Relaxed structures: Fm-3m TiN(100) on I-42d MgSiAs2(101)

8 cells of TiN(100) on 2 of MgSiAs2(101), with [011] along [010]; the film is strained by +1.8% and −1.4% in the plane and +0.1% along its normal. The learned potential PET-MAD placed the film on the substrate, for up to three pairs of terminations. DFT then relaxed up to 6 Å on each side of the interface, with the rest of the substrate held and the rest of the film rigid, and the same atoms of each slab alone.

The interface (40 As, 20 Mg, 48 N, 20 Si and 48 Ti atoms), relaxed in r2SCAN+rVV10:
176
Lattice="5.9008 0 0 0 12.1927 0 0 0 51.2" pbc="T T F"
As 3.879 5.137 6.783
Mg 3.267 7.622 7.601
As 4.473 9.982 7.78
Mg 0.896 1.239 7.87
As 1.822 3.892 7.908
Si 5.691 5.374 8.432
Si 2.836 11.668 8.372
As 1.031 7.398 8.917
As 4.349 1.261 9.094
Si 5.776 9.337 9.679
Si 3.106 3.167 9.823
As 1.506 10.967 10.254
As 4.457 4.982 10.378
Mg 2.785 6.966 10.989
Mg 0.028 0.725 11.134
As 1.72 2.644 11.682
As 4.617 8.751 11.691
Mg 0 4.532 12.374
Mg 2.95 10.628 12.374
As 4.426 0.419 13.206
As 1.475 6.516 13.206
Si 2.95 2.197 13.665
Si 0 8.294 13.665
As 4.213 4.079 14.31
As 1.262 10.175 14.31
Si 2.95 5.96 14.956
Si 0 12.056 14.956
As 1.475 1.641 15.415
As 4.426 7.738 15.415
Mg 0 3.625 16.247
Mg 2.95 9.722 16.247
As 1.688 5.507 16.892
As 4.638 11.603 16.892
Mg 2.95 1.291 17.538
Mg 0 7.388 17.538
As 4.426 3.275 18.369
As 1.475 9.372 18.369
Si 2.95 5.053 18.828
Si 0 11.15 18.828
As 1.262 0.838 19.474
As 4.213 6.934 19.474
Si 0 2.719 20.119
Si 2.95 8.815 20.119
As 1.475 4.497 20.579
As 4.426 10.594 20.579
Mg 2.95 0.385 21.41
Mg 0 6.481 21.41
As 4.638 2.266 22.056
As 1.688 8.362 22.056
Mg 2.95 4.147 22.701
Mg 0 10.243 22.701
As 1.475 0.035 23.533
As 4.426 6.131 23.533
Si 0 1.813 23.992
Si 2.95 7.909 23.992
As 1.262 3.694 24.638
As 4.213 9.79 24.638
Si 0 5.575 25.283
Si 2.95 11.671 25.283
As 4.426 1.257 25.743
As 1.475 7.353 25.743
Mg 2.95 3.241 26.574
Mg 0 9.337 26.574
As 4.647 5.148 27.254
As 1.688 11.196 27.261
Mg 5.817 0.796 27.9
Mg 2.901 7.008 27.896
As 1.422 2.854 28.499
As 4.416 8.954 28.735
Si 0.073 4.664 29.163
Si 2.857 10.626 29.254
As 4.155 0.325 29.924
As 1.205 6.596 29.899
Si 3.012 2.383 30.19
Si 5.551 8.236 30.706
As 4.474 4.086 30.882
As 1.398 9.958 31.073
Mg 3.264 6.271 31.443
Mg 0.294 0.082 31.51
As 1.286 2.546 31.655
N 3.109 5.977 33.622
N 0.153 12.06 33.705
Ti 1.608 4.356 33.816
Ti 4.586 4.404 33.807
N 0.174 5.947 33.774
Ti 4.645 7.535 33.837
N 0.177 9.007 33.826
N 3.142 9.007 33.819
Ti 1.667 10.483 33.81
N 3.121 12.053 33.8
Ti 1.673 1.358 33.887
N 0.095 2.908 33.947
N 3.159 2.899 33.883
Ti 1.635 7.494 33.895
Ti 4.575 10.526 33.922
Ti 4.566 1.417 33.954
N 1.641 1.383 35.925
N 4.589 1.376 35.919
Ti 0.164 2.929 35.95
Ti 3.109 2.919 35.941
N 1.643 4.44 35.866
N 4.586 4.442 35.886
Ti 0.163 5.943 35.898
Ti 3.12 5.952 35.875
N 1.647 7.47 35.878
N 4.594 7.477 35.878
Ti 0.176 9.004 35.923
Ti 3.116 9.003 35.923
N 1.644 10.52 35.889
N 4.595 10.528 35.894
Ti 0.188 12.043 35.923
Ti 3.093 12.036 35.943
Ti 1.639 1.376 38.017
Ti 4.592 1.383 38.006
N 3.117 2.911 38.048
Ti 1.639 4.43 37.995
Ti 4.589 4.451 38.004
N 0.166 5.955 38.028
N 3.117 5.956 38.018
Ti 1.643 7.474 37.982
Ti 4.596 7.47 37.984
N 0.169 9.001 38.041
N 3.119 9 38.039
Ti 1.641 10.528 37.998
Ti 4.594 10.527 37.988
N 0.166 12.049 38.038
N 3.117 12.049 38.045
N 0.164 2.908 38.054
N 1.643 1.383 40.115
N 4.594 1.383 40.115
Ti 0.166 2.908 40.144
Ti 3.116 2.908 40.144
N 1.643 4.431 40.115
N 4.594 4.431 40.115
Ti 0.166 5.956 40.144
Ti 3.116 5.956 40.144
N 1.643 7.479 40.115
N 4.594 7.479 40.115
Ti 0.166 9.004 40.144
Ti 3.116 9.004 40.144
N 1.643 10.527 40.115
N 4.594 10.527 40.115
Ti 0.166 12.052 40.144
Ti 3.116 12.052 40.144
Ti 1.642 1.382 42.223
Ti 4.592 1.382 42.223
N 0.168 2.906 42.243
N 3.119 2.906 42.243
Ti 1.642 4.43 42.223
Ti 4.592 4.43 42.223
N 0.168 5.954 42.243
N 3.119 5.954 42.243
Ti 1.642 7.478 42.223
Ti 4.592 7.478 42.223
N 0.168 9.002 42.243
N 3.119 9.002 42.243
Ti 1.642 10.526 42.223
Ti 4.592 10.526 42.223
N 0.168 12.051 42.243
N 3.119 12.051 42.243
Ti 0.168 2.905 44.222
Ti 3.119 2.905 44.222
Ti 0.168 5.953 44.222
Ti 3.119 5.953 44.222
Ti 0.168 9.002 44.222
Ti 3.119 9.002 44.222
Ti 0.168 12.05 44.222
Ti 3.119 12.05 44.222
N 1.645 1.383 44.401
N 4.595 1.383 44.401
N 1.645 4.431 44.401
N 4.595 4.431 44.401
N 1.645 7.48 44.401
N 4.595 7.48 44.401
N 1.645 10.528 44.401
N 4.595 10.528 44.401

The strained slab of Fm-3m TiN(100) alone (48 N and 48 Ti atoms), relaxed in r2SCAN+rVV10:
96
Lattice="5.9008 0 0 0 12.1927 0 0 0 24" pbc="T T F"
N 0.167 2.909 6.688
N 3.117 2.909 6.688
N 0.167 5.958 6.687
N 3.117 5.958 6.688
N 0.167 9.006 6.687
N 3.117 9.006 6.687
N 0.167 12.054 6.687
N 3.117 12.054 6.687
Ti 1.641 1.385 6.855
Ti 4.592 1.385 6.855
Ti 1.642 4.433 6.855
Ti 4.592 4.433 6.855
Ti 1.641 7.482 6.855
Ti 4.592 7.482 6.855
Ti 1.642 10.53 6.855
Ti 4.592 10.53 6.855
N 1.642 1.385 8.827
N 4.592 1.385 8.827
N 1.642 4.434 8.827
N 4.592 4.433 8.827
N 1.642 7.482 8.827
N 4.592 7.482 8.827
N 1.642 10.53 8.827
N 4.592 10.53 8.827
Ti 0.167 2.909 8.864
Ti 3.117 2.909 8.864
Ti 0.167 5.958 8.864
Ti 3.117 5.958 8.864
Ti 0.167 9.006 8.864
Ti 3.117 9.006 8.864
Ti 0.166 12.054 8.864
Ti 3.117 12.054 8.864
Ti 1.642 1.385 10.918
Ti 4.592 1.385 10.918
Ti 1.642 4.433 10.918
Ti 4.592 4.433 10.918
Ti 1.642 7.482 10.918
Ti 4.593 7.481 10.918
Ti 1.642 10.53 10.918
Ti 4.593 10.53 10.918
N 0.167 2.909 10.972
N 3.117 2.909 10.972
N 0.167 5.957 10.972
N 3.117 5.958 10.972
N 0.167 9.006 10.972
N 3.117 9.006 10.972
N 0.167 12.054 10.972
N 3.117 12.054 10.972
N 1.643 1.385 13.043
N 4.593 1.385 13.043
N 1.643 4.433 13.043
N 4.593 4.433 13.043
N 1.643 7.482 13.043
N 4.593 7.482 13.043
N 1.643 10.53 13.043
N 4.593 10.53 13.043
Ti 0.166 2.91 13.072
Ti 3.116 2.91 13.072
Ti 0.166 5.959 13.072
Ti 3.116 5.959 13.072
Ti 0.166 9.007 13.072
Ti 3.116 9.007 13.072
Ti 0.166 12.055 13.072
Ti 3.116 12.055 13.072
Ti 1.641 1.384 15.151
Ti 4.592 1.384 15.151
N 0.168 2.909 15.171
N 3.118 2.909 15.171
Ti 1.641 4.433 15.151
Ti 4.592 4.433 15.151
N 0.168 5.957 15.171
N 3.118 5.957 15.171
Ti 1.641 7.481 15.151
Ti 4.592 7.481 15.151
N 0.168 9.005 15.171
N 3.118 9.005 15.171
Ti 1.641 10.529 15.151
Ti 4.592 10.529 15.151
N 0.168 12.053 15.171
N 3.118 12.053 15.171
Ti 0.168 2.908 17.149
Ti 3.118 2.908 17.149
Ti 0.168 5.956 17.149
Ti 3.118 5.956 17.149
Ti 0.168 9.004 17.149
Ti 3.118 9.004 17.149
Ti 0.168 12.052 17.149
Ti 3.118 12.052 17.149
N 1.644 1.386 17.328
N 4.595 1.386 17.328
N 1.644 4.434 17.328
N 4.595 4.434 17.328
N 1.644 7.482 17.328
N 4.595 7.482 17.328
N 1.644 10.531 17.328
N 4.595 10.531 17.328

The interface (40 As, 20 Mg, 48 N, 20 Si and 48 Ti atoms), relaxed in r2SCAN+rVV10:
176
Lattice="5.9008 0 0 0 12.1927 0 0 0 51.84" pbc="T T F"
As 1.973 11.892 6.812
Mg 0.703 9.879 7.653
Mg 0.472 1.369 8.087
As 1.628 3.747 8.395
As 4.248 9.484 8.585
Si 2.984 11.473 8.853
As 1.258 7.453 9.348
Si 0.31 5.349 9.423
As 4.251 1.155 9.613
Si 3 3.054 10.207
Si 5.794 9.175 10.331
As 4.375 4.934 10.723
As 1.496 10.916 10.69
Mg 2.864 6.967 11.427
Mg 0.037 0.71 11.572
As 1.713 2.647 12.164
As 4.6 8.711 12.261
Mg 0 4.532 12.837
Mg 2.95 10.628 12.837
As 4.426 0.419 13.669
As 1.475 6.516 13.669
Si 2.95 2.197 14.128
Si 0 8.294 14.128
As 4.213 4.079 14.774
As 1.262 10.175 14.774
Si 2.95 5.96 15.419
Si 0 12.056 15.419
As 1.475 1.641 15.878
As 4.426 7.738 15.878
Mg 0 3.625 16.71
Mg 2.95 9.722 16.71
As 1.688 5.507 17.355
As 4.638 11.603 17.355
Mg 2.95 1.291 18.001
Mg 0 7.388 18.001
As 4.426 3.275 18.832
As 1.475 9.372 18.832
Si 2.95 5.053 19.292
Si 0 11.15 19.292
As 1.262 0.838 19.937
As 4.213 6.934 19.937
Si 0 2.719 20.583
Si 2.95 8.815 20.583
As 1.475 4.497 21.042
As 4.426 10.594 21.042
Mg 2.95 0.385 21.874
Mg 0 6.481 21.874
As 4.638 2.266 22.519
As 1.688 8.362 22.519
Mg 2.95 4.147 23.165
Mg 0 10.243 23.165
As 1.475 0.035 23.996
As 4.426 6.131 23.996
Si 0 1.813 24.456
Si 2.95 7.909 24.456
As 1.262 3.694 25.101
As 4.213 9.79 25.101
Si 0 5.575 25.746
Si 2.95 11.671 25.746
As 4.426 1.257 26.206
As 1.475 7.353 26.206
Mg 2.95 3.241 27.037
Mg 0 9.337 27.037
As 1.624 11.279 27.618
As 4.653 5.1 27.749
Mg 5.896 0.969 28.403
Mg 2.88 6.906 28.374
As 4.337 8.99 28.986
As 1.525 2.905 29.246
Si 2.905 10.832 29.505
Si 5.86 4.566 29.749
As 4.179 0.492 30.335
As 1.223 6.486 30.429
Si 0.058 8.544 30.677
Si 2.669 2.174 31.213
As 1.176 10.547 31.167
As 4.451 3.839 31.581
Mg 3.236 6.051 32.036
As 4.278 8.521 32.242
Mg 3.476 11.166 32.217
N 3.222 5.688 34.287
N 3.264 11.722 34.276
Ti 1.79 1.129 34.404
N 0.312 2.6 34.393
N 3.264 2.611 34.422
Ti 4.739 4.11 34.354
N 0.293 5.665 34.394
N 0.29 11.746 34.397
Ti 4.761 1.093 34.485
Ti 1.757 4.114 34.492
Ti 4.744 7.189 34.475
N 0.335 8.694 34.493
Ti 4.743 10.124 34.519
Ti 1.714 10.219 34.485
Ti 1.738 7.212 34.565
N 3.168 8.699 34.581
N 1.778 1.084 36.457
N 4.724 1.079 36.475
Ti 0.292 2.608 36.515
Ti 3.258 2.616 36.509
N 1.772 4.13 36.478
N 4.72 4.124 36.469
Ti 0.266 5.631 36.534
Ti 3.264 5.642 36.515
N 1.763 7.163 36.531
N 4.717 7.169 36.523
N 1.766 10.235 36.516
N 4.717 10.231 36.528
Ti 3.249 11.746 36.49
Ti 0.299 11.757 36.524
Ti 0.287 8.703 36.573
Ti 3.243 8.704 36.57
Ti 1.773 1.079 38.589
Ti 4.721 1.083 38.585
N 0.296 2.604 38.639
N 3.246 2.603 38.637
Ti 1.77 4.125 38.584
Ti 4.717 4.13 38.6
N 0.292 5.647 38.645
N 3.242 5.647 38.638
Ti 1.768 7.167 38.617
Ti 4.715 7.165 38.623
Ti 1.767 10.247 38.616
Ti 4.716 10.228 38.612
N 0.294 11.755 38.642
N 3.243 11.755 38.632
N 0.292 8.7 38.667
N 3.24 8.701 38.667
N 1.77 1.08 40.723
N 4.72 1.08 40.723
N 1.77 4.128 40.723
N 4.72 4.128 40.723
N 1.77 7.177 40.723
N 4.72 7.177 40.723
N 1.77 10.225 40.723
N 4.72 10.225 40.723
Ti 0.293 2.606 40.752
Ti 3.243 2.606 40.752
Ti 0.293 5.654 40.752
Ti 3.243 5.654 40.752
Ti 0.293 8.702 40.752
Ti 3.243 8.702 40.752
Ti 0.293 11.75 40.752
Ti 3.243 11.75 40.752
Ti 1.768 1.079 42.831
Ti 4.719 1.079 42.831
Ti 1.768 4.128 42.831
Ti 4.719 4.128 42.831
Ti 1.768 7.176 42.831
Ti 4.719 7.176 42.831
Ti 1.768 10.224 42.831
Ti 4.719 10.224 42.831
N 0.295 2.604 42.85
N 3.245 2.604 42.85
N 0.295 5.652 42.85
N 3.245 5.652 42.85
N 0.295 8.7 42.85
N 3.245 8.7 42.85
N 0.295 11.748 42.85
N 3.245 11.748 42.85
Ti 0.295 2.603 44.829
Ti 3.245 2.603 44.829
Ti 0.295 5.651 44.829
Ti 3.245 5.651 44.829
Ti 0.295 8.699 44.829
Ti 3.245 8.699 44.829
Ti 0.295 11.748 44.829
Ti 3.245 11.748 44.829
N 1.771 1.081 45.008
N 4.722 1.081 45.008
N 1.771 4.129 45.008
N 4.722 4.129 45.008
N 1.771 7.178 45.008
N 4.722 7.178 45.008
N 1.771 10.226 45.008
N 4.722 10.226 45.008
